Relaxed structures from a DFT study of the gas-phase reaction Si(OCH3)3(CH2CH2CH3) + Si(OH)3(Si(OH)3) → Si(OCH3)2(Si(OH)3)(CH2CH2CH3) + Si(OH)3(OCH3); second reactant: a molecular model of an oxygen vacancy, surface modeled: silica

They can include metastable forms and fragments. Learned potentials proposed many of the starting structures.

A free molecule (5 C, 16 H, 5 O and 2 Si atoms, singlet), relaxed in ωB97X-D3(BJ):
28
pbc="F F F"
C -2.287 1.627 -0.014
H -1.496 1.699 0.752
H -1.955 2.211 -0.887
H -3.183 2.115 0.402
C -2.573 0.172 -0.387
H -3.461 0.127 -1.041
H -2.83 -0.392 0.524
C -1.39 -0.52 -1.084
H -1.2 -0.057 -2.069
H -1.632 -1.579 -1.283
Si 0.199 -0.447 -0.113
O 1.354 -1.472 -0.741
C 1.13 -2.868 -0.867
H 2.091 -3.361 -1.077
H 0.438 -3.085 -1.699
H 0.709 -3.293 0.06
O -0.201 -0.909 1.416
C 0.744 -0.896 2.476
H 0.232 -1.203 3.401
H 1.165 0.113 2.621
H 1.571 -1.603 2.282
Si 1.417 1.539 -0.228
O 1.343 2.286 1.235
H 1.534 3.229 1.251
O 2.952 1.118 -0.667
H 3.068 0.163 -0.756
O 0.894 2.649 -1.335
H 1.366 2.637 -2.173

A free molecule (1 C, 6 H, 4 O and 1 Si atoms, singlet), relaxed in ωB97X-D3(BJ):
12
pbc="F F F"
C 1.639 -0.803 -0.482
H 1.162 -1.732 -0.836
H 2.536 -0.614 -1.091
H 1.94 -0.937 0.569
O 0.763 0.306 -0.625
Si -0.655 0.414 0.167
O -1.255 1.904 -0.139
H -0.616 2.621 -0.202
O -1.795 -0.665 -0.299
H -2.29 -0.447 -1.095
O -0.34 0.1 1.741
H -1.088 -0.147 2.292

The products' complex (6 C, 22 H, 9 O and 3 Si atoms, singlet), relaxed in ωB97X-D3(BJ):
40
pbc="F F F"
C 0.157 1.982 4.534
H 0.959 2.738 4.484
H 0.507 1.17 5.193
H -0.717 2.452 5.012
C -0.181 1.455 3.14
H -1.013 0.735 3.218
H -0.549 2.284 2.513
C 1.015 0.786 2.446
H 1.867 1.491 2.413
H 1.355 -0.088 3.031
Si 0.681 0.265 0.689
O 2.041 -0.443 0.035
C 2.74 -1.499 0.687
H 3.184 -1.149 1.632
H 2.07 -2.35 0.894
H 3.549 -1.839 0.023
O -0.434 -0.985 0.647
C -1.824 -0.79 0.897
H -2.124 0.257 0.729
H -2.399 -1.424 0.204
H -2.068 -1.08 1.931
O -1.252 -0.71 -3.121
C -2.463 -1.319 -3.561
H -2.333 -1.757 -4.563
H -3.241 -0.543 -3.602
H -2.783 -2.11 -2.862
O -0.051 -2.613 -1.569
H -0.165 -2.173 -0.703
Si 0.099 -1.603 -2.838
O 1.266 -0.488 -2.578
H 1.732 -0.558 -1.719
O 0.335 -2.502 -4.179
H 0.898 -3.276 -4.097
Si 0.019 1.963 -0.784
O -0.227 3.291 0.149
H -0.422 4.114 -0.313
O 1.187 2.325 -1.878
H 1.372 1.607 -2.501
O -1.4 1.557 -1.492
H -1.384 0.825 -2.139

The reactants' complex (6 C, 22 H, 9 O and 3 Si atoms, singlet), relaxed in ωB97X-D3(BJ):
40
pbc="F F F"
C -0.585 3.293 1.318
H -0.254 3.378 2.367
H -1.586 2.831 1.329
H -0.693 4.315 0.921
C 0.411 2.478 0.493
H 0.086 2.435 -0.559
H 1.383 2.999 0.485
C 0.615 1.044 1.009
H 1.415 0.553 0.43
H 0.97 1.056 2.055
Si -0.879 -0.045 0.904
O -0.317 -1.589 0.979
C -1.181 -2.716 0.807
H -0.671 -3.602 1.214
H -2.131 -2.567 1.345
H -1.384 -2.877 -0.262
O -2.004 0.233 2.064
C -1.68 0.296 3.443
H -2.614 0.246 4.023
H -1.034 -0.545 3.748
H -1.168 1.242 3.687
O -1.708 0.066 -0.511
C -2.688 1.047 -0.83
H -3.309 0.659 -1.651
H -2.207 1.98 -1.162
H -3.331 1.254 0.04
O 3.664 -2.9 -1.948
H 3.75 -2.81 -2.903
Si 2.678 -1.791 -1.241
O 2.183 -2.506 0.138
H 1.38 -2.135 0.547
O 3.502 -0.378 -0.923
H 4.298 -0.448 -0.383
Si 1.059 -0.967 -2.696
O 1.579 -1.497 -4.168
H 0.975 -1.403 -4.912
O -0.498 -1.433 -2.524
H -1.012 -0.909 -1.881
O 1.069 0.681 -2.545
H 1.918 1.03 -2.245
